Relaxed structures from a DFT study of gaseous SnH2(OMe2); name: (dimethyl ether)dihydridotin

They can include metastable forms and fragments. An ion may have rearranged or come apart. Learned potentials proposed many of the starting structures.

The neutral form of SnH2(OMe2) (2 C, 8 H, 1 O and 1 Sn atoms, singlet), relaxed in ωB97X-D3(BJ):
12
pbc="F F F"
Sn 2.299 -0.273 0.013
H 1.576 -1.256 -1.275
H 2 -1.527 1.219
C -0.374 1.357 -0.533
O 0.071 0.389 0.415
C -0.867 -0.676 0.58
H 0.386 2.136 -0.578
H -0.493 0.896 -1.519
H -1.325 1.784 -0.204
H -1.825 -0.268 0.917
H -0.994 -1.213 -0.365
H -0.455 -1.348 1.329

The cation of SnH2(OMe2) (2 C, 8 H, 1 O and 1 Sn atoms, charge +1, doublet), relaxed in ωB97X-D3(BJ):
12
pbc="F F F"
Sn 2.087 -0.33 0.532
H 2.733 0.15 -0.973
H 1.927 -1.997 0.856
C -0.384 1.123 -0.798
O 0.033 -0.029 -0.019
C -1.051 -0.656 0.715
H 0.489 1.487 -1.337
H -1.149 0.798 -1.504
H -0.773 1.891 -0.128
H -1.461 0.056 1.433
H -1.811 -0.968 -0.001
H -0.64 -1.525 1.225

The anion of SnH2(OMe2) (2 C, 8 H, 1 O and 1 Sn atoms, charge -1, doublet), relaxed in ωB97X-D3(BJ):
12
pbc="F F F"
Sn 2.881 1.452 -1.121
H 1.896 1.48 0.381
H 1.803 0.207 -1.846
C -1.371 0.501 -0.191
O -1.431 -0.833 0.278
C -0.169 -1.256 0.76
H -0.604 0.619 -0.965
H -2.356 0.746 -0.597
H -1.128 1.196 0.624
H 0.607 -1.148 -0.006
H -0.269 -2.304 1.052
H 0.14 -0.661 1.631

The neutral form of SnH(OMe2) (2 C, 7 H, 1 O and 1 Sn atoms, doublet), relaxed in ωB97X-D3(BJ):
11
pbc="F F F"
Sn -0.308 0.244 2.501
H 1.207 0.974 1.914
C 0.443 -1.168 -0.291
O -0.564 -0.278 0.187
C -0.684 0.885 -0.63
H 0.194 -1.496 -1.304
H 0.46 -2.023 0.384
H 1.419 -0.673 -0.282
H -0.953 0.593 -1.649
H 0.258 1.443 -0.632
H -1.472 1.499 -0.198

The cation of SnH(OMe2) (2 C, 7 H, 1 O and 1 Sn atoms, charge +1, singlet), relaxed in ωB97X-D3(BJ):
11
pbc="F F F"
Sn -0.416 0.608 2.368
H 0.74 -0.663 2.699
C 0.756 -0.873 -0.299
O -0.119 0.146 0.261
C -0.832 0.893 -0.76
H 0.151 -1.575 -0.872
H 1.241 -1.374 0.534
H 1.493 -0.386 -0.938
H -1.45 0.203 -1.336
H -0.107 1.392 -1.404
H -1.457 1.628 -0.255

The anion of SnH(OMe2) (2 C, 7 H, 1 O and 1 Sn atoms, charge -1, triplet), relaxed in ωB97X-D3(BJ):
11
pbc="F F F"
Sn 0.558 0.787 3.349
H 1.557 0.92 1.852
C 0.164 -1.277 -0.437
O -0.708 -0.484 -1.22
C -0.691 0.863 -0.79
H 1.206 -0.947 -0.549
H 0.067 -2.308 -0.787
H -0.087 -1.218 0.629
H 0.305 1.308 -0.921
H -0.953 0.949 0.272
H -1.417 1.407 -1.398
